Relaxed structures from a DFT study of interstitial H in amorphous In-Zn oxide (In:Zn = 1:3)

They can include metastable forms and reference structures, such as a clean host or a free molecule. Learned potentials proposed many of the starting structures, and made any amorphous part.

A periodic cell (HIn18O81Zn54, charge -1), relaxed in r2SCAN:
154
Lattice="12.3486 0 0 0 12.3486 0 0 0 12.3486" pbc="T T T"
O 2.07 10.853 0.035
Zn 2.676 0.663 0.055
Zn 6.871 5.355 0.082
O 7.195 10.869 0.168
In 12.337 11.542 0.18
In 5.794 1.894 0.348
In 6.891 8.728 0.287
O 1.023 7.325 0.438
O 11.267 9.812 0.436
O 7.91 1.389 0.456
In 11.519 2.226 0.466
O 4.508 0.125 0.661
O 3.114 2.631 0.847
Zn 4.341 6.442 0.772
Zn 3.446 9.703 0.81
O 0.867 0.981 1.008
O 0.55 3.992 1.143
O 8.793 7.955 1.132
Zn 12.301 5.878 1.201
O 8.113 5.096 1.611
Zn 9.844 9.582 1.648
O 3.385 7.844 1.656
Zn 9.741 4.106 1.812
O 5.427 5.21 1.752
Zn 4.245 3.799 1.86
Zn 8.947 1.099 2.112
Zn 1.458 8.169 2.098
O 8.923 11.39 2.133
Zn 6.958 11.064 2.18
O 10.434 2.356 2.293
O 5.88 2.525 2.346
In 1.65 2.516 2.462
O 6.529 9.104 2.519
Zn 4.019 12.087 2.517
Zn 8.838 6.636 2.633
O 3.546 10.228 2.742
Zn 6.773 4.257 2.773
O 0.113 6.78 3.053
O 0.747 9.593 3.173
In 4.634 8.436 3.273
O 11.58 12.283 3.335
O 2.626 0.796 3.406
O 10.186 5.183 3.4
O 3.19 3.669 3.48
O 5.764 11.906 3.466
O 9.925 9.304 3.598
Zn 6.615 1.309 3.686
Zn 1.013 11.834 3.651
Zn 9.991 11.358 3.902
O 8.478 1.194 4.012
Zn 11.248 1.722 3.976
Zn 7.953 9.078 4.027
O 4.647 6.577 4.122
O 0.41 3.023 4.152
In 12.177 5.081 4.256
In 11.677 8.376 4.331
O 8.113 7.173 4.38
Zn 3.859 2.132 4.457
Zn 2.251 9.663 4.469
O 7.327 4.554 4.601
Zn 3.507 5.17 4.681
Zn 6.372 6.335 4.784
Zn 5.191 10.732 4.974
Zn 9.28 4.551 5.051
O 5.668 2.076 5.212
O 3.973 9.185 5.232
O 1.661 5.218 5.417
O 6.912 9.926 5.46
O 1.522 11.281 5.46
O 0.992 8.425 5.663
O 9.702 11.253 5.827
Zn 8.82 1.518 5.861
O 10.836 1.585 5.881
Zn 1.388 3.265 5.936
O 11.041 4.84 6.039
O 2.889 2.102 6.138
O 10.504 7.795 6.137
Zn 2.683 0.179 6.337
In 6.569 3.665 6.339
O 4.635 4.54 6.278
Zn 8.576 7.089 6.31
Zn 1.807 6.846 6.485
Zn 5.61 0.74 6.568
O 4.46 11.591 6.589
O 8.786 3.391 6.65
O 6.46 6.86 6.671
Zn 7.918 11.163 6.653
Zn 0.768 10.054 6.815
Zn 10.084 9.521 6.893
Zn 10.989 12.303 6.973
O 7.525 0.661 7.108
Zn 3.535 8.712 7.139
Zn 6.577 8.749 7.09
In 11.046 3.085 7.365
Zn 3.826 3.143 7.549
Zn 10.956 6.251 7.51
In 4.491 6.226 7.604
O 11.506 10.577 7.734
O 0.791 3.174 7.85
O 8.312 9.516 7.761
O 0.543 6.458 8.008
O 1.92 0.321 8.137
O 8.885 6.378 8.057
O 4.881 1.61 8.163
O 2.085 9.634 8.162
O 5.101 9.002 8.333
O 6.637 3.636 8.428
Zn 4.947 10.926 8.406
H 1.872 11.741 8.398
O 11.096 1.213 8.554
Zn 1.489 4.822 8.713
In 8.517 4.377 8.875
O 3.467 4.522 8.857
O 10.627 4.497 8.883
Zn 1.202 7.957 8.975
In 6.834 1.443 9.112
O 5.545 6.417 9.447
O 6.62 11.448 9.396
In 0.674 1.415 9.47
Zn 7.465 6.942 9.504
Zn 3.812 1.009 9.63
Zn 8.096 10.11 9.633
Zn 11.307 10.571 9.712
O 8.63 2.243 9.877
O 3.775 11.397 9.929
Zn 9.979 0.822 10.106
O 0.085 9.018 10.176
O 2.778 8.117 10.312
Zn 4.778 8.063 10.32
In 2.056 10.221 10.333
O 9.548 11.246 10.253
Zn 4.926 4.736 10.368
O 0.427 11.776 10.397
O 1.001 5.236 10.585
O 2.438 1.767 10.693
O 8.3 5.515 10.738
O 7.998 8.435 10.694
O 5.556 1.15 10.773
In 11.286 4.707 10.829
O 12.337 2.794 10.937
In 5.495 11.415 11.289
Zn 2.17 6.648 11.377
O 6.27 3.69 11.583
Zn 8.282 3.028 11.661
In 1.984 3.649 11.69
Zn 9.146 7.023 11.732
O 3.494 5.22 11.77
O 4.91 9.461 11.825
Zn 11.906 8.233 11.852
O 10.977 6.451 12.017
O 10.6 0.475 12.085
O 5.906 7.005 12.09
O 10.041 3.687 12.233
Zn 8.865 11.864 12.225

A periodic cell (HIn18O81Zn54, charge -1), relaxed in HSE06:
154
Lattice="12.3486 0 0 0 12.3486 0 0 0 12.3486" pbc="T T T"
O 2.061 10.842 0.022
Zn 2.669 0.681 0.056
Zn 6.85 5.335 0.112
O 7.196 10.858 0.166
In 12.341 11.542 0.156
In 5.829 1.873 0.341
In 6.895 8.722 0.276
O 1.01 7.321 0.445
O 11.268 9.825 0.439
O 7.925 1.381 0.458
In 11.523 2.214 0.456
O 4.51 0.136 0.644
O 3.078 2.637 0.846
Zn 4.352 6.443 0.783
Zn 3.45 9.704 0.797
O 0.856 0.969 1.007
O 0.54 3.988 1.14
O 8.785 7.941 1.133
Zn 12.292 5.876 1.195
O 8.113 5.064 1.619
Zn 9.844 9.565 1.648
O 3.385 7.848 1.655
Zn 9.743 4.078 1.813
O 5.414 5.197 1.766
Zn 4.243 3.774 1.854
Zn 8.968 1.078 2.123
Zn 1.46 8.146 2.107
Zn 6.958 11.052 2.175
O 8.923 11.38 2.157
O 10.456 2.335 2.276
O 5.865 2.511 2.325
In 1.645 2.526 2.456
O 6.521 9.099 2.514
Zn 4.029 12.09 2.506
Zn 8.822 6.609 2.636
O 3.553 10.232 2.727
Zn 6.761 4.239 2.778
O 0.095 6.758 3.068
O 0.752 9.561 3.187
In 4.627 8.447 3.263
O 2.632 0.814 3.388
O 10.19 5.154 3.399
O 11.6 12.282 3.372
O 3.182 3.677 3.475
O 5.769 11.911 3.46
O 9.943 9.283 3.599
Zn 6.596 1.317 3.692
Zn 1.039 11.867 3.665
Zn 10.037 11.314 3.9
O 8.459 1.295 3.997
Zn 11.247 1.723 3.98
Zn 7.949 9.061 4.019
O 0.413 3.023 4.141
O 4.648 6.603 4.122
In 12.17 5.064 4.259
In 11.688 8.36 4.333
O 8.113 7.166 4.381
Zn 3.842 2.149 4.461
Zn 2.244 9.667 4.477
O 7.312 4.563 4.604
Zn 3.513 5.183 4.671
Zn 6.365 6.343 4.806
Zn 9.277 4.524 5.039
Zn 5.197 10.74 4.974
O 5.656 2.09 5.218
O 3.976 9.196 5.216
O 1.657 5.218 5.403
O 6.916 9.93 5.451
O 1.541 11.291 5.464
O 0.983 8.43 5.675
O 9.702 11.268 5.822
Zn 8.817 1.515 5.857
O 10.831 1.598 5.888
Zn 1.391 3.271 5.935
O 11.048 4.832 6.038
O 2.888 2.108 6.144
O 10.504 7.803 6.131
In 6.575 3.669 6.33
O 4.651 4.556 6.281
Zn 8.575 7.102 6.322
Zn 2.696 0.182 6.364
Zn 1.779 6.835 6.479
Zn 5.609 0.766 6.582
O 8.786 3.394 6.639
Zn 7.924 11.161 6.644
O 4.477 11.604 6.59
O 6.47 6.876 6.686
Zn 0.78 10.064 6.817
Zn 10.086 9.531 6.888
Zn 10.995 12.312 6.97
O 7.521 0.657 7.109
Zn 3.538 8.727 7.128
Zn 6.563 8.766 7.082
In 11.047 3.086 7.366
Zn 3.845 3.155 7.547
Zn 10.954 6.248 7.499
In 4.488 6.227 7.608
O 11.509 10.583 7.721
O 0.78 3.18 7.844
O 8.312 9.514 7.753
O 0.539 6.463 8.017
O 1.911 0.33 8.148
O 8.895 6.359 8.057
O 4.882 1.619 8.183
O 2.088 9.639 8.17
O 5.096 9.019 8.331
O 6.662 3.622 8.403
Zn 4.942 10.941 8.416
H 1.872 11.759 8.424
O 11.111 1.218 8.555
Zn 1.485 4.822 8.717
O 3.465 4.537 8.849
In 8.52 4.373 8.864
O 10.619 4.468 8.895
Zn 1.199 7.967 8.98
In 6.835 1.444 9.107
O 5.533 6.427 9.45
O 6.618 11.444 9.404
In 0.678 1.425 9.472
Zn 7.461 6.923 9.521
Zn 8.1 10.105 9.628
Zn 3.827 1.016 9.662
Zn 11.316 10.582 9.698
O 8.62 2.231 9.874
O 3.77 11.402 9.941
Zn 9.984 0.825 10.097
O 0.084 9.029 10.179
O 9.549 11.248 10.246
O 2.764 8.122 10.325
Zn 4.76 8.093 10.284
In 2.054 10.224 10.331
Zn 4.899 4.762 10.387
O 0.436 11.783 10.389
O 0.993 5.223 10.591
O 2.435 1.79 10.688
O 8.297 5.491 10.729
O 7.997 8.427 10.695
O 5.58 1.137 10.774
In 11.284 4.695 10.828
O 12.337 2.789 10.939
In 5.5 11.409 11.286
Zn 2.156 6.645 11.383
O 6.261 3.679 11.595
Zn 8.289 3.029 11.651
In 1.967 3.653 11.7
Zn 9.138 7.001 11.733
O 3.476 5.222 11.787
O 4.923 9.46 11.813
Zn 11.906 8.242 11.855
O 10.976 6.446 11.994
O 10.609 0.471 12.077
O 5.924 6.998 12.111
O 10.053 3.679 12.229
Zn 8.862 11.868 12.21

A periodic cell (In18O81Zn54), relaxed in r2SCAN:
153
Lattice="12.3486 0 0 0 12.3486 0 0 0 12.3486" pbc="T T T"
O 6.113 6.785 0.004
O 7.238 10.789 0.142
In 0.024 11.526 0.14
In 5.774 1.89 0.268
In 6.91 8.637 0.27
O 11.243 9.821 0.311
O 7.901 1.328 0.392
In 11.572 2.215 0.397
O 1.075 7.317 0.365
O 4.529 0.112 0.607
Zn 3.356 9.588 0.559
O 3.193 2.635 0.846
Zn 4.517 6.289 0.911
O 0.912 0.972 0.96
O 0.584 3.973 1.094
Zn 12.338 5.869 1.095
O 8.855 7.931 1.1
O 8.122 5.04 1.55
O 3.427 7.752 1.576
Zn 9.874 9.58 1.58
Zn 9.752 4.059 1.744
Zn 8.973 1.069 2.047
Zn 4.262 3.736 1.978
Zn 1.531 8.057 2.065
Zn 6.981 11.033 2.123
O 8.942 11.389 2.111
O 10.463 2.328 2.213
O 5.918 2.539 2.247
In 1.676 2.506 2.401
O 5.174 5.305 2.434
Zn 3.985 12.015 2.418
O 6.502 9.091 2.478
O 3.451 10.185 2.483
Zn 8.845 6.596 2.564
Zn 6.793 4.258 2.684
O 0.125 6.688 2.981
O 0.667 9.479 3.001
In 4.577 8.464 3.197
O 10.167 5.128 3.343
O 11.604 12.271 3.3
O 2.667 0.79 3.367
O 5.754 11.906 3.359
O 9.894 9.283 3.531
Zn 6.617 1.3 3.575
O 3.133 3.586 3.576
Zn 10.037 11.304 3.842
Zn 1.023 12.145 3.793
O 8.475 1.299 3.945
Zn 11.186 1.715 3.917
Zn 7.925 9.04 3.936
O 0.42 2.942 4.113
In 12.158 4.97 4.135
In 11.648 8.329 4.178
Zn 2.136 9.817 4.217
O 8.076 7.138 4.281
Zn 3.805 2.025 4.509
O 7.338 4.55 4.543
O 4.502 6.879 4.535
Zn 3.583 5.212 4.551
Zn 6.306 6.306 4.651
Zn 5.244 10.833 4.901
Zn 9.274 4.5 5.005
O 3.867 9.452 5.017
O 5.653 1.956 5.143
O 1.665 5.2 5.324
O 6.903 9.912 5.387
O 0.965 8.51 5.534
O 1.509 11.341 5.477
Zn 8.843 1.446 5.814
O 10.846 1.559 5.826
O 9.718 11.24 5.76
Zn 1.487 3.255 5.859
O 11.052 4.814 5.97
O 10.55 7.757 6.027
O 2.902 1.999 6.228
In 6.598 3.527 6.188
O 4.641 4.481 6.171
Zn 1.234 6.799 6.204
Zn 8.635 7.031 6.178
Zn 2.618 0.084 6.636
Zn 5.587 0.705 6.576
O 8.774 3.322 6.624
O 6.59 6.839 6.582
Zn 7.948 11.105 6.575
O 4.492 11.507 6.651
Zn 10.11 9.475 6.8
Zn 0.715 10.064 6.758
Zn 3.583 9.262 6.871
Zn 10.991 12.292 6.94
Zn 6.61 8.716 6.979
O 7.537 0.588 7.064
In 11.13 3.067 7.287
Zn 3.856 3.135 7.543
Zn 10.948 6.204 7.496
In 5.188 5.786 7.75
O 8.335 9.464 7.697
O 11.471 10.565 7.695
O 0.875 3.21 7.788
O 8.967 6.389 7.969
O 0.573 6.46 7.976
O 2.081 9.517 8.007
O 5.043 8.889 8.121
O 5.07 1.695 8.17
O 6.579 4.156 8.188
Zn 5.107 10.827 8.419
O 2.115 0.149 8.459
O 11.152 1.241 8.482
Zn 1.591 4.84 8.676
In 8.559 4.338 8.754
O 10.675 4.469 8.8
O 3.598 4.632 8.794
Zn 1.271 7.939 8.991
In 6.946 1.135 9.126
In 0.776 1.436 9.378
Zn 7.668 6.977 9.443
O 6.71 11.322 9.402
Zn 3.827 0.903 9.495
O 5.702 6.546 9.613
Zn 8.204 10.038 9.585
O 8.609 2.248 9.739
Zn 11.246 10.568 9.681
In 1.954 10.611 9.912
O 3.952 11.274 9.909
Zn 10.123 0.859 10.082
Zn 4.687 8.191 10.089
O 0.117 9.099 10.063
O 2.776 8.075 10.235
O 9.519 11.313 10.191
O 0.253 11.884 10.376
Zn 5.002 4.856 10.542
O 1.1 5.206 10.543
O 8.496 5.529 10.616
O 5.619 1.053 10.732
O 2.553 1.791 10.669
In 11.344 4.69 10.748
O 8.107 8.422 10.692
O 0.034 2.778 10.867
In 5.52 11.336 11.338
Zn 2.293 6.635 11.368
Zn 8.357 2.876 11.598
O 6.331 3.695 11.561
In 2.049 3.626 11.672
Zn 9.313 7.131 11.67
O 4.989 9.31 11.746
O 3.567 5.202 11.848
Zn 12.052 8.29 11.757
O 11.08 6.455 11.905
O 10.585 0.492 12.062
O 2.095 10.886 12.121
O 10.069 3.662 12.152
Zn 7.271 5.308 12.171
Zn 8.875 11.835 12.154
Zn 2.702 0.617 12.313
